Relaxed surfaces of ThN (Fm-3m)

Miller indices refer to the conventional cell with roughly a = 5.2 Å. A slab's termination, or an adsorbate's site, needn't be the most stable one. Unless it was free, the lattice is the bulk crystal's, which may come from another functional.

A (100) slab with Th2 beyond the crystal's formula (N10Th12), relaxed in r2SCAN:
22
Lattice="5.1692 0 0 0 5.1692 0 0 0 28.5431" pbc="T T F"
N 0 2.585 7.878
Th 0 0 7.984
Th 2.585 2.585 7.981
N 0 0 10.37
Th 2.585 0 10.437
Th 0 2.585 10.432
N 2.585 2.585 10.363
Th 0 0 12.943
Th 2.585 2.585 12.947
N 2.585 0 13.046
N 0 2.585 13.081
N 0 0 15.497
N 2.585 2.585 15.462
Th 2.585 0 15.6
Th 0 2.585 15.596
Th 0 0 18.106
Th 2.585 2.585 18.111
N 2.585 0 18.173
N 0 2.585 18.18
Th 2.585 0 20.559
Th 0 2.585 20.562
N 2.585 2.585 20.665

A (100) slab with Th2 beyond the crystal's formula (N5Th7), relaxed in r2SCAN:
12
Lattice="3.6552 0 0 0 3.6552 0 0 0 31.1277" pbc="T T F"
Th 0 0 8.077
N 0 0 10.434
Th 1.828 1.828 10.431
Th 0 0 12.976
N 1.828 1.828 12.962
N 0 0 15.564
Th 1.828 1.828 15.564
Th 0 0 18.152
N 1.828 1.828 18.165
N 0 0 20.694
Th 1.828 1.828 20.697
Th 0 0 23.05
